Relaxed crystal structures

K2Mn2(SO4)3 (P213), relaxed in r2SCAN+U+rVV10:
{"group": "P2_13", "cell": {"a": 10.062}, "sites": [["K", "4a", 0.0535, 0.0535, 0.0535], ["K", "4a", 0.8172, 0.8172, 0.8172], ["Mn", "4a", 0.3342, 0.3342, 0.3342], ["Mn", "4a", 0.5894, 0.5894, 0.5894], ["S", "12b", 0.0155, 0.2239, 0.3767], ["O", "12b", -0.0091, 0.086, 0.3301], ["O", "12b", -0.0007, 0.0597, 0.7505], ["O", "12b", 0.0335, 0.8179, 0.2246], ["O", "12b", 0.0956, 0.8425, 0.7426]]}

MnSiO3 (P21/c), relaxed in r2SCAN+U+rVV10:
{"group": "P2_1/c", "cell": {"a": 9.831, "b": 9.164, "c": 5.275, "beta": 107.93}, "sites": [["Mn", "4e", 0.251, 0.6508, 0.2306], ["Mn", "4e", 0.2539, 0.0164, 0.2269], ["Si", "4e", 0.0436, 0.3385, 0.2868], ["Si", "4e", 0.5519, 0.8349, 0.2425], ["O", "4e", 0.8709, 0.3394, 0.1815], ["O", "4e", 0.1183, 0.4954, 0.3343], ["O", "4e", 0.1036, 0.2619, 0.5854], ["O", "4e", 0.379, 0.8406, 0.1439], ["O", "4e", 0.6302, 0.981, 0.3771], ["O", "4e", 0.6035, 0.7067, 0.4784]]}

Mn3Al2Si3O12 (Ia-3d), relaxed in r2SCAN+U+rVV10:
{"group": "Ia-3d", "cell": {"a": 11.593}, "sites": [["Mn", "24c", 0.125, 0, 0.25], ["Al", "16a", 0, 0, 0], ["Si", "24d", 0.375, 0, 0.25], ["O", "96h", 0.0352, 0.0481, 0.6521]]}

BeMn2Si2O7 (P-421m), relaxed in r2SCAN+U+rVV10:
{"group": "P-42_1m", "cell": {"a": 7.25, "c": 4.763}, "sites": [["Mn", "4e", 0.3362, 0.1638, 0.5224], ["Be", "2a", 0, 0, 0], ["Si", "4e", 0.1501, 0.3499, 0.957], ["O", "2c", 0.5, 0, 0.1789], ["O", "4e", 0.142, 0.358, 0.294], ["O", "8f", 0.094, 0.1576, 0.8076]]}

MnSiTeO6 (P312), relaxed in r2SCAN+U+rVV10:
{"group": "P312", "cell": {"a": 4.883, "c": 4.658}, "sites": [["Mn", "1a", 0, 0, 0], ["Si", "1d", "1/3", "2/3", 0.5], ["Te", "1f", "2/3", "1/3", 0.5], ["O", "6l", 0.3571, -0.0194, 0.2813]]}

MnSiTeO6 (P312), relaxed in r2SCAN+U:
{"group": "P312", "cell": {"a": 4.89, "c": 4.696}, "sites": [["Mn", "1a", 0, 0, 0], ["Si", "1d", "1/3", "2/3", 0.5], ["Te", "1f", "2/3", "1/3", 0.5], ["O", "6l", 0.3575, -0.0193, 0.2829]]}

MnSiTeO6 (P-31c), relaxed in r2SCAN+U+rVV10:
{"group": "P-31c", "cell": {"a": 4.885, "c": 9.297}, "sites": [["Mn", "2b", 0, 0, 0], ["Si", "2c", "1/3", "2/3", 0.25], ["Te", "2d", "2/3", "1/3", 0.25], ["O", "12i", 0.3569, -0.02, 0.1405]]}

BeMn2Si2O7 (P21), relaxed in r2SCAN+U+rVV10:
{"group": "P2_1", "cell": {"a": 4.825, "b": 7.232, "c": 14.521, "beta": 90.21}, "sites": [["Be", "2a", 0.0083, 0, 0.1142], ["Be", "2a", 0.0213, 0.4716, 0.3686], ["Mn", "2a", 0.4422, 0.1613, 0.7967], ["Mn", "2a", 0.5028, 0.8775, 0.4905], ["Mn", "2a", 0.5016, 0.8245, 0.9611], ["Mn", "2a", 0.5105, 0.1259, 0.2628], ["Si", "2a", 0.0043, 0.3419, 0.7024], ["Si", "2a", 0.0368, 0.6302, 0.5446], ["Si", "2a", 0.0582, 0.645, 0.057], ["Si", "2a", 0.0561, 0.3414, 0.1964], ["O", "2a", 0.1271, 0.1342, 0.6928], ["O", "2a", 0.1348, 0.4614, 0.6154], ["O", "2a", 0.1976, 0.5728, 0.45], ["O", "2a", 0.1878, 0.5269, 0.1453], ["O", "2a", 0.1604, 0.4312, 0.7931], ["O", "2a", 0.1808, 0.8187, 0.5825], ["O", "2a", 0.2042, 0.8435, 0.0713], ["O", "2a", 0.199, 0.3409, 0.297], ["O", "2a", 0.2093, 0.5555, 0.9676], ["O", "2a", 0.2075, 0.1742, 0.1399], ["O", "2a", 0.2763, 0.8382, 0.8131], ["O", "2a", 0.2744, 0.142, 0.9374], ["O", "2a", 0.2942, 0.1348, 0.4638], ["O", "2a", 0.3271, 0.8609, 0.2903]]}

Mn2ZrSi4O12 (P4/nbm), relaxed in r2SCAN+U+rVV10:
{"group": "P4/nbm", "origin": 2, "cell": {"a": 9.433, "c": 4.699}, "sites": [["Zr", "2b", 0.25, 0.25, 0.5], ["Mn", "4f", 0, 0, 0.5], ["Si", "8k", 0.5231, 0.25, 0], ["O", "8m", 0.6282, 0.3718, 0.1432], ["O", "16n", 0.4354, 0.1769, 0.2546]]}

Mn3Si4O12 (P4/nbm), relaxed in r2SCAN+U+rVV10:
{"group": "P4/nbm", "origin": 2, "cell": {"a": 9.32, "c": 4.519}, "sites": [["Mn", "2b", 0.25, 0.25, 0.5], ["Mn", "4f", 0, 0, 0.5], ["Si", "8k", 0.5286, 0.25, 0], ["O", "8m", 0.6352, 0.3648, 0.1736], ["O", "16n", 0.4451, 0.1617, 0.2557]]}

Mn11ZrSi16O48 (C222), relaxed in r2SCAN+U+rVV10:
{"group": "C222", "cell": {"a": 13.241, "b": 13.195, "c": 9.136}, "sites": [["Zr", "2a", 0, 0, 0], ["Mn", "2b", 0, 0.5, 0], ["Mn", "2c", 0.5, 0, 0.5], ["Mn", "2d", 0, 0, 0.5], ["Mn", "4e", 0.2546, 0, 0], ["Mn", "4f", 0.2509, 0, 0.5], ["Mn", "4g", 0, 0.2509, 0], ["Mn", "4h", 0, 0.2502, 0.5], ["Si", "8l", 0.1366, -0.1392, 0.2525], ["Si", "8l", 0.3631, -0.1392, 0.2506], ["Si", "8l", 0.1406, 0.1383, 0.2511], ["Si", "8l", 0.3606, 0.1388, 0.2495], ["O", "8l", 0.1251, -0.0516, 0.1294], ["O", "8l", 0.3693, -0.0521, 0.1313], ["O", "8l", 0.0522, -0.142, 0.3796], ["O", "8l", 0.4463, -0.1434, 0.3801], ["O", "8l", 0.2493, -0.1324, 0.3295], ["O", "8l", 0.1333, -0.2491, 0.1651], ["O", "8l", 0.0559, 0.1389, 0.1197], ["O", "8l", 0.444, 0.1449, 0.1202], ["O", "8l", 0.1424, 0.054, 0.3795], ["O", "8l", 0.3581, 0.0562, 0.3808], ["O", "8l", 0.2499, 0.1335, 0.1645], ["O", "8l", 0.1348, 0.2493, 0.3331]]}

Mn5ZrSi8O24 (P4/nbm), relaxed in r2SCAN+U+rVV10:
{"group": "P4/nbm", "origin": 2, "cell": {"a": 9.405, "c": 9.173}, "sites": [["Zr", "2a", 0.25, 0.25, 0], ["Mn", "2b", 0.25, 0.25, 0.5], ["Mn", "4e", 0, 0, 0], ["Mn", "4f", 0, 0, 0.5], ["Si", "16n", 0.5268, 0.2464, 0.2516], ["O", "8m", 0.6318, 0.3682, 0.3264], ["O", "8m", 0.6325, 0.3675, 0.8335], ["O", "16n", 0.4481, 0.1616, 0.3819], ["O", "16n", 0.4339, 0.3234, 0.1272]]}

Na3Mn5Si8O24 (C2/m), relaxed in r2SCAN+U+rVV10:
{"group": "C2/m", "cell": {"a": 9.806, "b": 18.022, "c": 5.311, "beta": 104.8}, "sites": [["Na", "2b", 0, 0.5, 0], ["Na", "4h", 0, 0.2707, 0.5], ["Mn", "4h", 0, 0.0814, 0.5], ["Mn", "4g", 0, 0.1831, 0], ["Mn", "2a", 0, 0, 0], ["Si", "8j", 0.2922, 0.0843, 0.2829], ["Si", "8j", 0.2889, 0.1679, 0.782], ["O", "8j", 0.1226, 0.0831, 0.2078], ["O", "8j", 0.1176, 0.1591, 0.7057], ["O", "4i", 0.0917, 0, 0.7211], ["O", "8j", 0.3477, 0.2496, 0.7856], ["O", "8j", 0.3543, 0.1259, 0.0651], ["O", "8j", 0.3529, 0.1193, 0.5709], ["O", "4i", 0.3555, 0, 0.2902]]}

Mn2ThSi4O12 (P4/nbm), relaxed in r2SCAN+U+rVV10:
{"group": "P4/nbm", "origin": 2, "cell": {"a": 9.76, "c": 4.725}, "sites": [["Th", "2b", 0.25, 0.25, 0.5], ["Mn", "4f", 0, 0, 0.5], ["Si", "8k", 0.5345, 0.25, 0], ["O", "8m", 0.6343, 0.3657, 0.1544], ["O", "16n", 0.4484, 0.1742, 0.245]]}

ThSiO4 (I41/amd), relaxed in r2SCAN+U+rVV10:
{"group": "I4_1/amd", "origin": 2, "cell": {"a": 7.128, "c": 6.324}, "sites": [["Th", "4a", 0, 0.75, 0.125], ["Si", "4b", 0, 0.25, 0.375], ["O", "16h", 0, 0.0732, 0.2101]]}

Mn5ZrSi8O24 (P4/nbm), relaxed in r2SCAN+U:
{"group": "P4/nbm", "origin": 2, "cell": {"a": 9.429, "c": 9.2}, "sites": [["Zr", "2a", 0.25, 0.25, 0], ["Mn", "2b", 0.25, 0.25, 0.5], ["Mn", "4e", 0, 0, 0], ["Mn", "4f", 0, 0, 0.5], ["Si", "16n", 0.5269, 0.2463, 0.2516], ["O", "8m", 0.6317, 0.3683, 0.3253], ["O", "8m", 0.6322, 0.3678, 0.8328], ["O", "16n", 0.4486, 0.1618, 0.3819], ["O", "16n", 0.4341, 0.3228, 0.1273]]}

Mn5ZrSi8O24 (C222), relaxed in r2SCAN+U+rVV10:
{"group": "C222", "cell": {"a": 13.287, "b": 13.236, "c": 4.62}, "sites": [["Zr", "2a", 0, 0, 0], ["Mn", "2b", 0, 0.5, 0], ["Mn", "4e", 0.2565, 0, 0], ["Mn", "4g", 0, 0.2508, 0], ["Si", "8l", 0.1377, -0.1377, 0.5025], ["Si", "8l", 0.363, -0.1397, 0.5013], ["O", "8l", 0.1254, -0.052, 0.255], ["O", "8l", 0.3695, -0.0563, 0.2555], ["O", "8l", 0.0549, -0.1389, 0.7646], ["O", "8l", 0.443, -0.1472, 0.7636], ["O", "8l", 0.2492, -0.1303, 0.6556], ["O", "8l", 0.1329, -0.2476, 0.3373]]}

Mn5ZrSi8O24 (P2), relaxed in r2SCAN+U+rVV10:
{"group": "P2", "cell": {"a": 9.759, "b": 8.678, "c": 5.359, "beta": 107.47}, "sites": [["Zr", "1a", 0, 0.9, 0], ["Mn", "1b", 0, 0.109, 0.5], ["Mn", "1a", 0, 0.3048, 0], ["Mn", "1c", 0.5, 0.4161, 0], ["Mn", "1d", 0.5, 0.6215, 0.5], ["Mn", "1d", 0.5, 0.2237, 0.5], ["Si", "2e", 0.3015, 0.0963, 1.0155], ["Si", "2e", 0.2893, 0.9161, 0.5122], ["Si", "2e", 0.7844, 0.5918, 1.0099], ["Si", "2e", 0.7979, 0.4201, 0.5113], ["O", "2e", 0.1253, 0.1021, 0.9203], ["O", "2e", 0.1128, 0.9452, 0.3978], ["O", "2e", 0.6128, 0.5752, 0.9076], ["O", "2e", 0.6265, 0.4019, 0.4126], ["O", "2e", 0.3781, 0.2613, 0.088], ["O", "2e", 0.3294, 0.7413, 0.5348], ["O", "2e", 0.8481, 0.7645, 0.0444], ["O", "2e", 0.8833, 0.2573, 0.5958], ["O", "2e", 0.3503, 0.0157, 0.7832], ["O", "2e", 0.356, 1.0106, 0.3033], ["O", "2e", 0.8554, 0.5031, 0.8028], ["O", "2e", 0.8545, 0.4965, 0.2829]]}
